Relaxed point defects in BiSe2 (C2/m)

Each is one defect in a periodic cell, named by the atoms that it adds and removes. Nearby atoms may have rearranged, and its site needn't be the most stable one. Unless it was free, the lattice is the bulk crystal's, which may come from another functional.

One Se vacancy (Bi20Se39), relaxed in HSE06+D3(BJ):
59
Lattice="7.2492 0 -9.0449 9.2785 0 9.1977 -8.2639 -10.2316 -0.0764" pbc="T T T"
Se 6.17 -1.975 -8.542
Bi 1.595 -6.112 -8.123
Se 3.535 -4.086 -7.505
Se 0.082 -8.263 -6.058
Se 8.346 -1.969 -5.982
Bi 6.27 -4.132 -5.717
Bi 6.161 0 -5.647
Se 2.584 -6.109 -4.847
Se 2.486 -1.992 -4.83
Se 4.772 -2.08 -4.22
Se 4.836 -6.088 -4.149
Bi 1.001 -8.202 -3.534
Bi 1.102 -4.085 -3.451
Bi 9.265 -2.029 -3.458
Se -0.929 -6.28 -3.193
Se 7.335 -3.951 -3.117
Se 7.216 0 -3.08
Se 3.669 -8.107 -1.499
Se 3.747 -4.095 -1.488
Se 3.745 0 -1.507
Se 11.933 -2.124 -1.423
Bi 13.756 0 -1.139
Bi -2.622 -8.189 -0.967
Bi -2.571 -4.064 -0.918
Bi 5.642 -2.042 -0.891
Bi 5.693 -6.168 -0.841
Se 1.078 -6.161 -0.509
Se 1.074 -2.065 -0.52
Se 9.338 -8.166 -0.444
Se 9.341 -4.071 -0.433
Se 9.319 0 -0.408
Se 7.184 -8.256 0.579
Se -1.053 -6.128 0.555
Se 7.211 -4.103 0.631
Se 7.19 0 0.653
Bi 2.612 -8.22 1.038
Bi 2.61 -4.12 0.998
Bi 2.619 0 0.992
Bi 10.876 -2.012 1.114
Se -3.739 -8.175 1.523
Se 4.55 -6.146 1.616
Se 4.525 -2.057 1.6
Se 12.835 0 1.555
Se 1.028 -6.163 3.16
Se 9.292 -4.068 3.237
Se 9.295 0 3.3
Bi 7.285 -6.099 3.404
Bi -1.171 -8.341 3.571
Bi 7.093 -1.891 3.647
Se 3.501 -8.24 4.291
Se 3.599 -4.123 4.274
Se 5.361 0 4.785
Se 5.787 -8.152 4.901
Se 5.85 -4.144 4.973
Bi 2.117 -6.147 5.67
Bi 10.283 0 5.878
Se -0.02 -8.17 6.036
Se 8.244 -2.061 6.113
Se 4.761 -6.136 7.633
